Relaxed structures from a DFT study of interstitial O at the 1/2⟨111⟩ edge dislocation in W (Im-3m)

They can include metastable forms and reference structures, such as a clean host or a free molecule. Learned potentials proposed many of the starting structures, and made any amorphous part.

The defect in the dipole's cell (OW609), relaxed in PBEsol with the first 427 atoms held:
610
Lattice="39.8148 0 0 0.4843 31.2347 -2.5757 0 0 7.7272" pbc="T T T"
W 19.298 15.622 -1.289
W 0.711 15.689 -1.291
W 3.355 15.82 -1.294
W 16.659 15.759 -1.286
W 6.01 15.929 -1.294
W 14.012 15.882 -1.284
W 8.679 15.984 -1.291
W 11.351 15.967 -1.287
W 0.592 20.234 -1.29
W 3.272 20.339 -1.292
W 16.762 20.297 -1.286
W 5.967 20.417 -1.292
W 11.377 20.444 -1.288
W 14.076 20.389 -1.286
W 8.672 20.455 -1.29
W 0.388 24.712 -1.285
W 3.152 24.807 -1.289
W 16.925 24.777 -1.291
W 5.909 24.88 -1.291
W 8.663 24.918 -1.29
W 11.415 24.911 -1.289
W 14.168 24.861 -1.289
W 40.011 29.091 -1.287
W 3.028 29.21 -1.289
W 17.08 29.177 -1.29
W 5.849 29.31 -1.29
W 14.257 29.289 -1.29
W 8.653 29.368 -1.291
W 11.45 29.361 -1.29
W 5.374 9.097 -0.057
W 7.901 9.272 -0.063
W 0.574 0.068 -0.001
W 17.627 0.074 -0.002
W 3.426 0.197 -0.001
W 14.772 0.211 -0.003
W 6.273 0.311 -0.003
W 11.928 0.324 0
W 9.102 0.365 -0.002
W 31.789 4.123 0.001
W 23.455 4.192 0
W 34.573 4.195 0
W 20.657 4.295 0.002
W 37.372 4.295 -0.003
W 0.37 4.408 -0.006
W 17.84 4.415 0.005
W 3.21 4.536 -0.01
W 14.991 4.553 0.006
W 6.105 4.687 -0.01
W 12.079 4.715 -0.001
W 9.093 4.819 0
W 23.569 8.638 -0.002
W 26.292 8.576 -0.002
W 29.019 8.553 -0.001
W 31.748 8.574 0.001
W 34.474 8.634 0.002
W 20.855 8.729 0.001
W 37.193 8.722 -0.002
W 18.154 8.838 0.008
W 39.901 8.827 -0.008
W 2.76 8.949 -0.023
W 15.489 8.968 0.026
W 10.375 9.293 0.041
W 29.024 13.022 -0.001
W 31.713 13.048 0.002
W 23.664 13.137 -0.005
W 26.338 13.055 -0.004
W 34.39 13.124 0.003
W 37.052 13.234 0.002
W 21.007 13.252 -0.003
W 18.364 13.384 -0.001
W 39.701 13.363 0
W 2.523 13.502 -0.004
W 15.731 13.528 0.002
W 5.157 13.643 -0.005
W 7.801 13.742 -0.004
W 13.098 13.666 0.002
W 10.452 13.753 0
W 18.472 17.949 0.001
W 39.592 17.923 -0.003
W 2.43 18.047 -0.005
W 5.097 18.148 -0.005
W 15.82 18.071 0.002
W 7.779 18.21 -0.003
W 10.468 18.217 0
W 13.151 18.166 0.002
W 2.308 22.552 -0.002
W 5.031 22.632 -0.004
W 15.933 22.578 -0.001
W 7.758 22.681 -0.003
W 10.486 22.687 -0.001
W 13.212 22.651 0
W 2.158 26.983 0
W 16.072 27.02 -0.002
W 4.952 27.076 -0.002
W 7.733 27.134 -0.003
W 10.508 27.145 -0.002
W 13.285 27.104 -0.001
W 38.972 31.217 -0.001
W 12.895 9.13 0.063
W 7.845 6.914 1.249
W 36.509 2.071 1.286
W 19.623 2.152 1.289
W 39.346 2.193 1.285
W 2.385 2.325 1.284
W 16.77 2.29 1.288
W 13.895 2.44 1.286
W 5.261 2.468 1.286
W 8.141 2.579 1.282
W 11.014 2.568 1.288
W 28.098 6.325 1.287
W 30.85 6.332 1.288
W 22.591 6.436 1.289
W 25.346 6.362 1.287
W 33.605 6.383 1.288
W 19.829 6.534 1.292
W 36.365 6.465 1.286
W 17.058 6.646 1.3
W 39.13 6.564 1.281
W 2.091 6.674 1.271
W 4.908 6.789 1.259
W 14.248 6.765 1.31
W 11.331 6.902 1.325
W 25.418 10.831 1.284
W 28.12 10.79 1.286
W 30.826 10.796 1.288
W 33.528 10.847 1.29
W 22.728 10.913 1.284
W 36.219 10.936 1.29
W 20.054 11.022 1.287
W 38.894 11.047 1.287
W 17.401 11.149 1.293
W 1.731 11.175 1.279
W 4.355 11.326 1.27
W 14.775 11.3 1.302
W 6.958 11.479 1.267
W 9.565 11.543 1.288
W 12.173 11.461 1.306
W 22.818 15.442 1.283
W 36.124 15.464 1.291
W 20.178 15.576 1.285
W 38.766 15.598 1.287
W 1.592 15.734 1.284
W 17.539 15.714 1.289
W 14.896 15.844 1.292
W 4.239 15.86 1.281
W 12.24 15.945 1.29
W 6.899 15.955 1.283
W 9.57 15.986 1.287
W 1.483 20.271 1.284
W 17.653 20.261 1.288
W 4.169 20.369 1.283
W 6.868 20.435 1.285
W 12.278 20.431 1.289
W 14.973 20.361 1.29
W 9.574 20.457 1.287
W 1.309 24.746 1.289
W 17.845 24.745 1.283
W 4.072 24.835 1.286
W 15.086 24.836 1.286
W 6.828 24.898 1.285
W 9.58 24.921 1.286
W 12.332 24.899 1.287
W 1.141 29.131 1.288
W 18.025 29.135 1.285
W 3.97 29.246 1.286
W 6.786 29.336 1.285
W 12.383 29.343 1.285
W 15.196 29.255 1.286
W 9.586 29.374 1.285
W 3.644 8.994 2.544
W 6.228 9.16 2.504
W 8.746 9.3 2.54
W 18.579 0.028 2.575
W 1.525 0.112 2.575
W 4.377 0.238 2.574
W 15.724 0.166 2.573
W 7.218 0.338 2.571
W 12.874 0.291 2.574
W 10.042 0.362 2.574
W 32.716 4.143 2.576
W 24.384 4.164 2.575
W 35.505 4.226 2.575
W 21.591 4.258 2.577
W 38.308 4.331 2.572
W 1.313 4.449 2.568
W 18.781 4.373 2.579
W 15.946 4.505 2.583
W 4.167 4.583 2.566
W 7.089 4.737 2.574
W 13.058 4.661 2.581
W 10.076 4.81 2.566
W 24.476 8.614 2.573
W 27.2 8.563 2.574
W 29.928 8.555 2.576
W 32.656 8.59 2.577
W 21.758 8.696 2.575
W 35.381 8.661 2.577
W 19.052 8.8 2.581
W 38.098 8.755 2.572
W 0.982 8.865 2.564
W 16.375 8.921 2.593
W 13.754 9.07 2.625
W 11.222 9.255 2.642
W 27.232 13.038 2.573
W 29.921 13.024 2.576
W 24.554 13.105 2.571
W 32.607 13.068 2.578
W 21.891 13.211 2.572
W 35.28 13.158 2.579
W 19.244 13.339 2.574
W 37.936 13.276 2.577
W 0.766 13.408 2.574
W 16.608 13.479 2.577
W 3.401 13.55 2.571
W 13.976 13.623 2.578
W 6.037 13.683 2.571
W 11.336 13.732 2.577
W 8.685 13.758 2.573
W 37.831 17.834 2.575
W 19.353 17.905 2.576
W 0.66 17.966 2.572
W 16.705 18.033 2.577
W 3.317 18.084 2.57
W 14.043 18.138 2.578
W 5.99 18.174 2.571
W 8.675 18.219 2.573
W 11.364 18.205 2.576
W 0.498 22.487 2.577
W 16.838 22.548 2.574
W 3.215 22.581 2.572
W 14.12 22.63 2.576
W 5.939 22.653 2.572
W 8.667 22.688 2.573
W 11.395 22.68 2.575
W 40.102 26.911 2.577
W 3.09 27.016 2.574
W 17.005 26.986 2.572
W 5.88 27.1 2.573
W 8.658 27.144 2.573
W 11.433 27.137 2.574
W 14.212 27.08 2.574
W 20.015 31.216 2.575
W 3.022 6.712 3.841
W 5.87 6.835 3.829
W 5.223 11.382 3.842
W 7.826 11.514 3.846
W 20.57 2.109 3.864
W 37.454 2.111 3.861
W 0.48 2.236 3.86
W 17.724 2.243 3.864
W 3.342 2.372 3.86
W 14.856 2.39 3.862
W 6.223 2.512 3.862
W 11.973 2.532 3.86
W 9.099 2.584 3.859
W 26.263 6.345 3.862
W 29.015 6.322 3.863
W 31.768 6.345 3.864
W 23.51 6.408 3.863
W 34.524 6.407 3.863
W 20.75 6.499 3.866
W 37.286 6.497 3.86
W 0.238 6.599 3.854
W 17.984 6.607 3.872
W 15.193 6.724 3.884
W 8.96 6.919 3.85
W 12.319 6.864 3.899
W 26.318 10.813 3.861
W 29.022 10.786 3.862
W 31.728 10.808 3.864
W 23.624 10.882 3.859
W 34.427 10.874 3.866
W 20.943 10.983 3.861
W 37.113 10.971 3.865
W 18.283 11.105 3.866
W 39.78 11.088 3.86
W 2.609 11.222 3.852
W 15.648 11.246 3.874
W 13.041 11.413 3.883
W 10.437 11.53 3.874
W 21.058 15.53 3.86
W 37.005 15.508 3.865
W 39.646 15.643 3.862
W 18.419 15.668 3.863
W 2.473 15.778 3.858
W 15.778 15.802 3.867
W 5.124 15.897 3.857
W 13.127 15.916 3.867
W 7.788 15.974 3.86
W 10.46 15.981 3.864
W 18.542 20.222 3.863
W 39.518 20.195 3.863
W 2.377 20.306 3.859
W 15.868 20.331 3.865
W 5.068 20.395 3.859
W 7.77 20.447 3.861
W 13.178 20.412 3.865
W 10.476 20.453 3.863
W 2.231 24.778 3.863
W 16.005 24.808 3.861
W 4.99 24.859 3.861
W 7.746 24.911 3.861
W 10.498 24.919 3.862
W 13.25 24.882 3.862
W 39.063 29.049 3.864
W 18.971 29.092 3.86
W 2.086 29.171 3.863
W 16.137 29.217 3.861
W 4.91 29.28 3.861
W 13.319 29.319 3.861
W 7.72 29.356 3.861
W 10.518 29.371 3.861
W 16.676 0.12 5.149
W 5.325 0.277 5.149
W 13.822 0.253 5.149
W 8.161 0.356 5.148
W 36.438 4.259 5.149
W 39.246 4.369 5.146
W 2.259 4.491 5.142
W 5.133 4.634 5.141
W 11.078 4.768 5.137
W 25.384 8.593 5.149
W 39.001 8.79 5.146
W 1.873 8.905 5.135
W 4.513 9.043 5.108
W 7.064 9.223 5.073
W 28.128 13.027 5.149
W 25.445 13.078 5.147
W 22.777 13.173 5.147
W 20.125 13.295 5.148
W 1.645 13.455 5.149
W 4.278 13.598 5.146
W 6.918 13.717 5.147
W 38.711 17.879 5.149
W 1.544 18.008 5.147
W 4.206 18.118 5.146
W 6.884 18.195 5.147
W 17.742 22.515 5.148
W 4.122 22.608 5.147
W 6.848 22.669 5.148
W 17.939 26.949 5.147
W 6.806 27.119 5.148
W 9.583 27.148 5.149
W 15.141 27.052 5.149
W 39.438 0.025 5.15
W 2.475 0.155 5.151
W 10.984 0.347 5.151
W 25.311 4.14 5.151
W 22.524 4.224 5.152
W 33.644 4.167 5.151
W 19.72 4.334 5.154
W 16.896 4.459 5.158
W 14.028 4.606 5.156
W 8.095 4.783 5.159
W 28.11 8.556 5.15
W 30.838 8.562 5.152
W 33.565 8.611 5.153
W 22.663 8.666 5.15
W 36.287 8.69 5.151
W 19.952 8.763 5.154
W 17.263 8.878 5.163
W 14.616 9.017 5.187
W 12.057 9.2 5.225
W 9.556 9.3 5.156
W 30.817 13.033 5.152
W 33.499 13.094 5.154
W 36.167 13.195 5.154
W 38.819 13.319 5.152
W 17.486 13.431 5.151
W 14.854 13.577 5.154
W 12.218 13.703 5.154
W 9.568 13.762 5.15
W 20.233 17.86 5.15
W 17.589 17.992 5.153
W 14.932 18.106 5.154
W 9.572 18.221 5.15
W 12.259 18.189 5.153
W 1.403 22.52 5.151
W 15.027 22.606 5.151
W 9.577 22.69 5.15
W 12.304 22.668 5.151
W 1.223 26.947 5.152
W 4.022 27.047 5.15
W 12.358 27.123 5.15
W 38.021 31.173 5.15
W 35.567 2.032 6.438
W 21.515 2.067 6.44
W 18.675 2.197 6.44
W 38.399 2.151 6.436
W 1.431 2.28 6.436
W 15.814 2.339 6.439
W 4.301 2.42 6.437
W 12.933 2.49 6.436
W 7.182 2.55 6.436
W 10.057 2.582 6.439
W 27.181 6.332 6.438
W 29.933 6.325 6.439
W 24.428 6.383 6.439
W 32.686 6.362 6.44
W 35.444 6.435 6.438
W 21.671 6.467 6.441
W 38.208 6.53 6.435
W 1.163 6.636 6.426
W 18.907 6.569 6.446
W 3.961 6.749 6.413
W 6.849 6.882 6.393
W 27.219 10.799 6.437
W 29.924 10.788 6.439
W 32.629 10.825 6.441
W 21.835 10.947 6.436
W 24.52 10.855 6.435
W 35.324 10.903 6.442
W 38.005 11.008 6.439
W 0.849 11.131 6.433
W 19.167 11.063 6.44
W 16.523 11.196 6.447
W 3.483 11.273 6.424
W 6.089 11.435 6.417
W 8.694 11.537 6.429
W 35.241 15.422 6.443
W 21.938 15.485 6.435
W 37.886 15.553 6.44
W 16.128 6.685 6.456
W 13.293 6.811 6.466
W 10.273 6.922 6.451
W 13.906 11.357 6.457
W 11.304 11.501 6.455
W 27.291 19.741 -1.305
W 29.905 19.696 -1.278
W 32.513 19.799 -1.27
W 24.686 19.883 -1.304
W 22.069 20.046 -1.296
W 35.117 19.969 -1.277
W 37.749 20.11 -1.285
W 19.428 20.18 -1.289
W 28.302 24.322 -1.26
W 25.268 24.43 -1.314
W 34.659 24.494 -1.263
W 22.452 24.558 -1.304
W 37.442 24.606 -1.28
W 19.684 24.675 -1.296
W 28.54 28.654 -1.29
W 31.425 28.698 -1.292
W 25.655 28.759 -1.284
W 34.302 28.827 -1.289
W 22.774 28.911 -1.29
W 19.917 29.049 -1.291
W 37.169 28.966 -1.286
W 31.803 24.356 -1.245
W 26.536 22.043 -0.065
W 26.238 4.121 -0.001
W 29.013 4.095 0
W 26.376 17.535 -0.006
W 29.028 17.476 0
W 31.682 17.519 0.002
W 34.32 17.642 0.004
W 23.741 17.666 -0.004
W 21.11 17.812 -0.001
W 36.952 17.787 0.001
W 29.043 21.943 -0.013
W 23.972 22.221 -0.032
W 34.09 22.199 0.033
W 36.728 22.336 0.012
W 21.327 22.365 -0.012
W 18.642 22.48 -0.004
W 39.413 22.45 0.003
W 27.492 26.467 0.027
W 30.515 26.458 -0.013
W 24.547 26.648 -0.009
W 33.483 26.615 0.005
W 21.692 26.788 -0.009
W 36.348 26.755 0.007
W 18.873 26.911 -0.005
W 39.167 26.873 0.003
W 27.611 30.895 -0.001
W 30.437 30.888 -0.001
W 24.768 30.994 0
W 33.271 30.969 0
W 21.917 31.126 0.001
W 36.121 31.09 -0.002
W 31.54 22.011 0.059
W 26.191 24.36 1.24
W 25.278 1.925 1.287
W 28.078 1.872 1.287
W 30.875 1.886 1.288
W 22.457 2.028 1.288
W 33.684 1.963 1.288
W 25.468 15.325 1.282
W 28.135 15.259 1.286
W 30.808 15.266 1.29
W 33.474 15.343 1.293
W 28.153 19.695 1.27
W 30.771 19.719 1.302
W 25.55 19.825 1.269
W 33.376 19.859 1.304
W 22.944 19.997 1.278
W 35.99 20.019 1.295
W 20.311 20.138 1.284
W 38.632 20.152 1.289
W 29.844 24.244 1.251
W 32.759 24.409 1.322
W 23.385 24.519 1.266
W 35.593 24.53 1.304
W 20.604 24.637 1.278
W 38.362 24.643 1.295
W 26.604 28.722 1.285
W 29.491 28.662 1.286
W 32.378 28.734 1.283
W 23.73 28.861 1.287
W 35.26 28.876 1.288
W 20.866 29.004 1.285
W 38.118 29.009 1.29
W 27.367 21.961 2.52
W 24.836 22.173 2.536
W 27.162 4.107 2.575
W 29.937 4.099 2.576
W 27.258 17.505 2.572
W 29.913 17.476 2.577
W 24.618 17.619 2.572
W 32.561 17.556 2.578
W 35.197 17.691 2.579
W 21.987 17.764 2.573
W 29.859 21.851 2.591
W 32.367 22.084 2.63
W 34.958 22.248 2.601
W 22.214 22.32 2.558
W 19.541 22.443 2.57
W 37.618 22.375 2.584
W 28.422 26.497 2.55
W 31.554 26.522 2.576
W 25.514 26.585 2.575
W 22.636 26.745 2.565
W 34.448 26.666 2.583
W 37.289 26.797 2.581
W 19.81 26.873 2.57
W 28.552 30.882 2.575
W 31.378 30.904 2.577
W 25.719 30.955 2.577
W 34.22 31.006 2.574
W 22.869 31.081 2.577
W 37.072 31.132 2.574
O 29.047 24.621 3.088
W 26.421 19.78 3.844
W 24.299 24.474 3.846
W 21.526 24.599 3.848
W 26.212 1.901 3.863
W 29.01 1.87 3.863
W 31.809 1.907 3.864
W 23.399 1.991 3.864
W 34.625 1.998 3.864
W 26.355 15.296 3.859
W 29.025 15.253 3.863
W 31.698 15.285 3.867
W 23.699 15.399 3.858
W 34.358 15.382 3.868
W 29.028 19.677 3.87
W 31.645 19.749 3.886
W 23.818 19.943 3.851
W 34.244 19.919 3.877
W 21.192 20.093 3.858
W 36.868 20.066 3.869
W 30.909 24.248 3.943
W 27.117 24.303 3.873
W 33.735 24.452 3.889
W 36.519 24.57 3.877
W 18.763 24.71 3.858
W 39.284 24.678 3.867
W 27.572 28.688 3.863
W 30.456 28.652 3.864
W 24.693 28.808 3.863
W 33.341 28.781 3.863
W 36.215 28.922 3.865
W 21.82 28.958 3.861
W 25.496 17.574 5.148
W 22.864 17.715 5.147
W 28.215 21.947 5.108
W 25.69 22.109 5.101
W 23.097 22.273 5.13
W 20.436 22.404 5.142
W 23.589 26.698 5.145
W 20.749 26.831 5.144
W 32.323 30.931 5.15
W 35.17 31.047 5.149
W 28.087 4.098 5.151
W 30.862 4.109 5.152
W 28.142 17.484 5.15
W 30.796 17.493 5.155
W 33.442 17.596 5.155
W 36.074 17.739 5.153
W 30.694 21.953 5.2
W 33.226 22.147 5.198
W 35.842 22.294 5.169
W 38.514 22.413 5.157
W 29.514 26.443 5.194
W 26.5 26.529 5.159
W 32.513 26.56 5.16
W 35.4 26.715 5.161
W 38.23 26.836 5.156
W 26.665 30.924 5.155
W 29.493 30.876 5.151
W 23.821 31.037 5.153
W 20.966 31.172 5.151
W 27.145 1.884 6.44
W 29.942 1.874 6.439
W 32.746 1.934 6.439
W 24.338 1.957 6.439
W 27.245 15.275 6.437
W 29.917 15.255 6.44
W 32.586 15.312 6.444
W 24.583 15.36 6.433
